Relaxed point defects in Ir2Ge3Te3 (R-3)

Each is one defect in a periodic cell, named by the atoms that it adds and removes. Nearby atoms may have rearranged, and its site needn't be the most stable one. Unless it was free, the lattice is the bulk crystal's, which may come from another functional.

One interstitial H atom (Ge48HIr32Te48, charge +1), loosely relaxed in r2SCAN+rVV10:
129
Lattice="12.6592 7.3088 5.2168 -12.6592 7.3088 5.2168 0 -14.6175 5.2168" pbc="T T T"
Ir -3.167 1.827 1.311
Ge -1.01 1.754 2.547
Ge -1.016 -1.756 2.552
Ge 2.022 0.007 2.552
Te 0.885 -4.223 3.691
Te -4.1 1.332 3.699
Te 3.213 2.883 3.694
Ir -6.333 -0.017 3.921
Ir 0.003 -0.001 3.912
Ir -9.504 5.49 3.921
Ir -3.149 5.484 3.92
Ir 9.492 5.483 3.912
Te -3.212 -2.887 4.133
Te 4.106 -1.355 4.124
Te -0.867 4.231 4.129
H -6.33 3.65 4.779
Ge -1.017 -9.063 5.16
Ge 2.026 -7.303 5.162
Ge -1.012 -5.556 5.154
Ge -7.459 1.78 5.213
Ge 5.321 1.894 5.162
Ge -4.147 3.612 5.211
Ge 8.352 3.655 5.157
Ge 5.323 5.41 5.154
Ge -7.382 5.569 5.207
Ge 1.013 -1.757 5.278
Ge -2.023 -0.024 5.261
Ge 1.023 1.755 5.27
Te 0.882 -11.528 6.299
Te -4.103 -5.965 6.302
Te 3.213 -4.431 6.299
Te -5.443 -0.587 6.301
Te 7.213 -0.57 6.3
Te -10.448 5.008 6.3
Te 2.232 4.998 6.298
Te -3.104 6.545 6.299
Te 9.537 6.535 6.303
Ir -6.331 3.654 6.418
Ir 3.161 -12.787 6.52
Ir -6.33 -7.311 6.527
Ir 0.001 -7.308 6.52
Ir -3.164 -1.832 6.522
Ir 3.169 -1.834 6.515
Ir 0.005 3.654 6.521
Ir 6.33 3.651 6.52
Ir 12.655 3.655 6.52
Ir 3.166 9.135 6.528
Te -3.209 -10.191 6.748
Te 4.106 -8.65 6.738
Te -0.885 -3.088 6.743
Te 3.123 0.766 6.738
Te 10.43 2.307 6.742
Te 5.442 7.873 6.748
Te -9.587 0.753 6.762
Te -2.187 2.278 6.76
Te -7.21 7.928 6.762
Ge -7.345 -5.41 7.769
Ge 5.32 -5.408 7.77
Ge -4.306 -3.656 7.768
Ge 8.349 -3.652 7.768
Ge -7.345 -1.904 7.765
Ge 5.32 -1.905 7.764
Ge -5.304 5.418 7.849
Ge -1.008 5.55 7.77
Ge 2.023 7.307 7.767
Ge -1.008 9.064 7.763
Ge 1.021 -9.058 7.882
Ge -2.021 -7.31 7.88
Ge 1.015 -5.554 7.884
Ge -5.32 1.882 7.855
Ge 7.338 1.896 7.888
Ge 4.307 3.639 7.879
Ge -8.37 3.661 7.851
Ge 7.342 5.404 7.881
Te -5.435 -7.873 8.915
Te 7.216 -7.874 8.906
Te -10.437 -2.309 8.911
Te 2.231 -2.313 8.906
Te -3.121 -0.775 8.909
Te 9.536 -0.776 8.906
Te 0.887 3.081 8.911
Te -4.1 8.653 8.909
Te 3.202 10.191 8.916
Ir 3.171 -9.135 9.128
Ir -6.332 -3.654 9.129
Ir 0.003 -3.655 9.13
Ir 6.33 -3.655 9.134
Ir 12.654 -3.652 9.128
Ir -9.488 1.828 9.122
Ir -3.171 1.831 9.12
Ir 3.164 1.82 9.127
Ir 9.492 1.823 9.129
Ir -6.331 7.301 9.122
Ir -0.001 7.305 9.129
Te -9.558 -6.527 9.347
Te -2.223 -5.001 9.348
Te -7.21 0.576 9.342
Te -3.222 4.427 9.342
Te 4.1 5.942 9.346
Te -0.889 11.533 9.348
Te 3.124 -6.535 9.354
Te 10.427 -4.997 9.354
Te 5.442 0.562 9.352
Ge -1.013 -1.756 10.376
Ge 2.023 -0.003 10.375
Ge -1.017 1.752 10.373
Ge -5.302 -5.4 10.481
Ge 7.339 -5.409 10.501
Ge 4.308 -3.658 10.498
Ge -8.358 -3.649 10.488
Ge -5.317 -1.898 10.49
Ge 7.342 -1.901 10.495
Ge 1.005 5.544 10.492
Ge -2.025 7.304 10.491
Ge 0.995 9.072 10.476
Te 0.888 -4.221 11.521
Te -4.101 1.348 11.516
Te 3.207 2.877 11.514
Ir -3.162 -5.479 11.738
Ir -6.327 0.006 11.732
Ir -0.002 0 11.737
Ir -3.172 5.479 11.731
Ir 3.162 5.476 11.738
Te -3.21 -2.88 11.959
Te 4.101 -1.344 11.964
Te -0.893 4.221 11.955
Ge 1.008 -1.752 13.104
Ge -2.025 0 13.103
Ge 1.002 1.76 13.095

One interstitial H atom (Ge48HIr32Te48, charge -1), relaxed in r2SCAN+rVV10:
129
Lattice="12.6592 7.3088 5.2168 -12.6592 7.3088 5.2168 0 -14.6175 5.2168" pbc="T T T"
Ir -3.164 1.828 1.306
Ir 3.16 1.825 1.31
Ir -0.047 -3.656 1.361
Ge 2.021 -0.023 2.539
Ge -1.014 -1.737 2.555
Ge -1.01 1.756 2.551
Te 0.889 -4.21 3.724
Te -4.098 1.346 3.698
Te 3.206 2.877 3.702
Ir -0.003 -10.963 3.917
Ir -3.183 -5.48 3.924
Ir 3.174 -5.48 3.92
Ir -6.327 0.003 3.91
Ir 0 0.005 3.919
Ir 6.323 0.001 3.918
Ir -3.164 5.481 3.914
Ir 3.163 5.479 3.914
Te -3.22 -2.876 4.139
Te 4.096 -1.35 4.132
Te -0.885 4.223 4.134
Ge 2.012 -7.299 5.145
Ge -7.35 1.944 5.097
Ge -1.012 -9.062 5.161
Ge -1.013 -5.558 5.15
Ge 5.306 1.896 5.171
Ge -4.305 3.658 5.163
Ge 8.34 3.663 5.164
Ge -7.346 5.404 5.153
Ge 5.312 5.411 5.162
Ge 1.008 -1.751 5.286
Ge -2.021 -0.002 5.282
Ge 1.018 1.759 5.272
Te 0.887 -11.53 6.307
Te -4.104 -5.963 6.317
Te 3.216 -4.428 6.308
Te -5.448 -0.557 6.306
Te 7.208 -0.57 6.308
Te -10.448 4.952 6.293
Te 2.218 5.032 6.318
Te -3.12 6.53 6.305
Te 9.538 6.533 6.308
Ir -6.332 -7.311 6.527
Ir -0.003 -7.307 6.522
Ir 6.333 -7.315 6.527
Ir -9.484 -1.83 6.526
Ir -3.171 -1.823 6.526
Ir 3.164 -1.826 6.528
Ir 9.481 -1.832 6.528
Ir 0 3.648 6.523
Ir -6.327 3.658 6.521
Ir 6.318 3.655 6.527
Ir -3.156 9.132 6.528
Te -3.212 -10.187 6.74
Te 4.096 -8.652 6.738
Te -0.893 -3.085 6.747
Te -9.519 0.788 6.73
Te 3.115 0.776 6.745
Te -2.231 2.307 6.743
Te 10.368 2.327 6.748
Te -7.221 7.877 6.743
Te 5.442 7.875 6.736
Ge -7.346 -5.416 7.785
Ge 5.315 -5.42 7.78
Ge 8.351 -3.66 7.769
Ge -4.308 -3.648 7.775
Ge -7.337 -1.903 7.769
Ge 5.317 -1.906 7.767
Ge -1.011 5.549 7.76
Ge 2.007 7.376 7.823
Ge -0.996 9.058 7.797
Ge 1.01 -9.06 7.889
Ge -2.023 -7.31 7.887
Ge 1.017 -5.549 7.878
Ge -5.321 1.903 7.886
Ge 7.32 1.905 7.902
Ge -8.354 3.646 7.877
Ge 4.286 3.666 7.883
Ge -5.323 5.412 7.882
Ge 7.334 5.411 7.884
Te -5.442 -7.878 8.917
Te 7.223 -7.885 8.917
Te -10.434 -2.303 8.91
Te 2.23 -2.31 8.919
Te -3.114 -0.776 8.917
Te 9.542 -0.771 8.912
Te 0.888 3.078 8.913
Te -4.114 8.663 8.911
Te 3.218 10.189 8.907
Ir -9.487 -9.123 9.13
Ir -6.328 -3.656 9.139
Ir 0.001 -3.654 9.135
Ir 6.332 -3.656 9.132
Ir -3.167 1.824 9.136
Ir 3.165 1.824 9.134
Ir -0.036 7.276 9.134
Ir -3.154 12.78 9.136
Te 3.113 -6.536 9.344
Te 10.429 -5.005 9.347
Te -9.546 -6.53 9.354
Te -2.226 -5.001 9.354
Te -7.214 0.566 9.352
Te 5.437 0.563 9.355
Te -3.221 4.425 9.352
Te 4.095 5.977 9.352
Te -0.867 11.495 9.384
Ge -1.007 -1.76 10.389
Ge 2.028 -0.002 10.384
Ge -1.009 1.755 10.382
Ge -5.316 -5.409 10.506
Ge 7.34 -5.411 10.5
Ge -8.357 -3.655 10.497
Ge 4.313 -3.657 10.494
Ge -5.311 -1.902 10.497
Ge 7.346 -1.895 10.486
Ge 1.013 5.54 10.488
Ge -2.078 7.298 10.471
Ge 0.653 8.656 11.089
Te 0.895 -4.229 11.527
Te -4.095 1.337 11.529
Te 3.217 2.878 11.523
Ir 3.181 -5.475 11.72
Ir 0.004 -0.003 11.747
Te -3.199 -2.886 11.965
Te 4.099 -1.347 11.96
Te -0.888 4.233 11.963
H 0.228 7.77 12.383
Ge 1.012 -1.764 13.12
Ge -2.009 -0.017 13.115
Ge 1.018 1.761 13.098

One interstitial H atom (Ge48HIr32Te48, atomic moments summing to 0.7 μB), relaxed in r2SCAN+rVV10:
129
Lattice="12.6592 7.3088 5.2168 -12.6592 7.3088 5.2168 0 -14.6175 5.2168" pbc="T T T"
Ir -3.164 1.828 1.308
Ge -1.013 -1.754 2.547
Ge 2.023 0.01 2.549
Ge -1.011 1.754 2.548
Te 0.886 -4.223 3.689
Te -4.117 1.349 3.692
Te 3.209 2.885 3.695
Ir 0.004 0 3.909
Ir -3.145 5.485 3.914
Te -3.209 -2.886 4.13
Te 4.114 -1.359 4.122
Te -0.869 4.229 4.131
H -6.337 3.664 4.781
Ge -1.015 -9.062 5.158
Ge 2.025 -7.303 5.16
Ge -1.009 -5.554 5.152
Ge -7.45 1.786 5.208
Ge 5.32 1.896 5.162
Ge -4.149 3.615 5.212
Ge 8.354 3.659 5.156
Ge 5.323 5.41 5.152
Ge -7.382 5.568 5.208
Ge 1.014 -1.755 5.275
Ge -2.021 -0.02 5.263
Ge 1.022 1.752 5.273
Te 0.88 -11.53 6.298
Te -4.101 -5.965 6.302
Te 3.212 -4.43 6.301
Te -5.443 -0.59 6.293
Te 7.215 -0.568 6.302
Te -10.45 5.012 6.298
Te 2.237 5.003 6.301
Te -3.104 6.545 6.295
Te 9.542 6.538 6.299
Ir -6.328 3.656 6.434
Ir 3.159 -12.781 6.519
Ir -6.33 -7.309 6.522
Ir 0.002 -7.306 6.519
Ir -3.164 -1.834 6.52
Ir 3.171 -1.83 6.513
Ir 0.014 3.658 6.521
Ir 6.332 3.652 6.519
Ir 12.655 3.655 6.517
Ir 3.166 9.135 6.525
Te -3.206 -10.188 6.742
Te 4.108 -8.653 6.738
Te -0.883 -3.085 6.741
Te 3.121 0.767 6.737
Te 10.432 2.304 6.739
Te 5.444 7.877 6.744
Te -9.592 0.75 6.765
Te -2.169 2.264 6.765
Te -7.206 7.946 6.77
Ge -7.342 -5.411 7.768
Ge 5.318 -5.408 7.77
Ge -4.306 -3.655 7.765
Ge 8.349 -3.65 7.766
Ge -7.345 -1.901 7.764
Ge 5.319 -1.903 7.763
Ge -1.009 5.551 7.767
Ge 2.024 7.311 7.768
Ge -1.008 9.064 7.76
Ge 1.019 -9.059 7.881
Ge -2.018 -7.308 7.883
Ge 1.016 -5.553 7.883
Ge -5.317 1.887 7.852
Ge 7.342 1.899 7.887
Ge 4.308 3.642 7.877
Ge -8.362 3.655 7.852
Ge -5.308 5.418 7.852
Ge 7.345 5.405 7.879
Te -5.436 -7.889 8.908
Te 7.215 -7.877 8.906
Te -10.44 -2.304 8.91
Te 2.229 -2.306 8.906
Te -3.121 -0.776 8.908
Te 9.542 -0.777 8.906
Te 0.888 3.081 8.91
Te -4.097 8.656 8.909
Te 3.216 10.198 8.91
Ir -9.507 -9.123 9.134
Ir 3.17 -9.133 9.126
Ir 9.493 -9.133 9.127
Ir -6.331 -3.652 9.125
Ir 0.004 -3.655 9.129
Ir 6.331 -3.654 9.131
Ir 12.655 -3.653 9.125
Ir -9.49 1.83 9.126
Ir -3.172 1.829 9.123
Ir 3.166 1.822 9.125
Ir 9.494 1.823 9.129
Ir -6.325 7.306 9.129
Ir -0.001 7.306 9.125
Ir 6.323 7.288 9.13
Te -9.552 -6.525 9.347
Te -2.223 -5.001 9.347
Te 10.427 -4.998 9.349
Te -7.209 0.582 9.342
Te -3.223 4.426 9.34
Te 4.095 5.943 9.344
Te -0.889 11.535 9.347
Te 3.123 -6.534 9.351
Te 5.444 0.567 9.351
Ge -1.013 -1.757 10.375
Ge 2.023 -0.001 10.372
Ge -1.017 1.752 10.372
Ge -5.306 -5.402 10.482
Ge 7.341 -5.406 10.5
Ge 4.31 -3.658 10.496
Ge -8.354 -3.648 10.488
Ge -5.318 -1.898 10.489
Ge 7.343 -1.899 10.492
Ge 1.006 5.546 10.491
Ge -2.022 7.304 10.49
Ge 1.002 9.07 10.479
Te 0.889 -4.224 11.517
Te -4.102 1.351 11.516
Te 3.21 2.874 11.514
Ir -3.159 -5.478 11.736
Ir -6.327 0.006 11.734
Ir -0.001 -0.001 11.736
Ir -3.17 5.479 11.731
Ir 3.159 5.471 11.739
Te -3.213 -2.88 11.957
Te 4.103 -1.348 11.961
Te -0.891 4.225 11.953
Ge 1.01 -1.754 13.099
Ge -2.024 -0.001 13.099
Ge 1.005 1.759 13.093
